Relaxed structures: In0.5Ga0.5P/In0.3125Al0.125Ga0.5625P on GaAs(001)

Each layer is strained to the substrate's lattice, and an alloy is one quasirandom cell.

A superlattice of the two layers (Al2Ga25In21P48), relaxed in r2SCAN:
96
Lattice="7.9917 0 0 0 7.9917 0 0 0 33.5245" pbc="T T T"
Ga 4.033 4.032 0.716
Ga 7.946 4.044 0.672
Ga 4.043 7.946 0.708
In 7.952 7.953 0.719
P 1.987 4.034 1.93
P 2.114 7.972 2.046
P 5.997 4.087 2.06
P 5.882 7.896 2.177
In 2.043 2.047 3.491
In 5.963 2.034 3.546
In 2.032 5.961 3.546
Ga 5.956 5.953 3.515
P 7.874 5.993 4.874
P 0.021 1.994 4.985
P 4.112 5.888 4.993
P 3.988 2.114 5.104
Ga 4.038 4.037 6.457
In 7.96 4.031 6.451
In 4.032 7.964 6.454
In 7.951 7.954 6.453
P 2.109 4.108 7.811
P 5.891 4.001 7.924
P 1.995 7.884 7.926
P 5.993 0.011 8.04
In 2.032 2.035 9.27
Ga 5.958 2.04 9.29
Ga 2.037 5.959 9.261
Ga 5.965 5.968 9.274
P 0.006 5.886 10.523
P 7.885 2.117 10.631
P 3.999 5.997 10.627
P 4.102 1.994 10.735
Ga 4.022 4.029 11.971
Ga 7.955 4.038 11.987
Ga 4.035 7.957 12.002
In 7.964 7.963 11.974
P 2.01 3.989 13.226
P 2.1 0.017 13.333
P 5.969 4.109 13.332
P 5.903 7.878 13.441
In 2.052 2.039 14.836
In 5.954 2.031 14.784
In 2.041 5.963 14.786
Ga 5.947 5.956 14.809
P 7.894 5.907 16.135
P 7.973 2.093 16.266
P 4.089 5.975 16.283
P 4.033 2.002 16.414
Ga 7.949 4.043 17.572
In 7.953 7.952 17.614
Ga 4.036 4.03 17.655
Ga 4.044 7.945 17.656
P 1.965 4.029 18.845
P 6.025 4.093 18.985
P 2.091 7.968 18.965
P 5.911 7.881 19.106
In 1.98 2.042 20.4
In 6.007 2.029 20.452
Ga 5.998 5.945 20.47
In 1.981 5.955 20.458
P 4.084 5.877 21.847
P 3.979 2.105 21.912
P 7.894 5.988 21.922
P 0.011 1.989 21.992
Ga 4.007 4.005 23.262
Ga 7.978 4.002 23.265
In 4.004 7.972 23.262
Al 7.975 7.972 23.274
P 2.009 4.003 24.568
P 5.981 3.99 24.585
P 1.896 7.976 24.671
P 6.088 7.99 24.687
Al 1.992 2.023 25.928
Ga 5.997 2.027 25.934
Ga 1.992 5.956 25.925
Ga 5.997 5.958 25.928
P 7.98 2.109 27.224
P -0.001 5.883 27.21
P 3.993 5.995 27.233
P 4.007 1.991 27.25
Ga 4.004 4.006 28.551
Ga 7.975 4.008 28.617
Ga 4.009 7.975 28.585
In 7.975 7.981 28.607
P 2.019 3.985 29.85
P 5.96 4.081 29.916
P 2.105 0.016 29.959
P 5.886 7.894 30.026
In 5.951 2.027 31.397
In 2.035 5.961 31.403
Ga 5.944 5.952 31.382
In 2.047 2.038 31.454
P 7.882 5.908 32.745
P 7.97 2.093 32.886
P 4.096 5.975 32.87
P 4.029 2.004 33.012
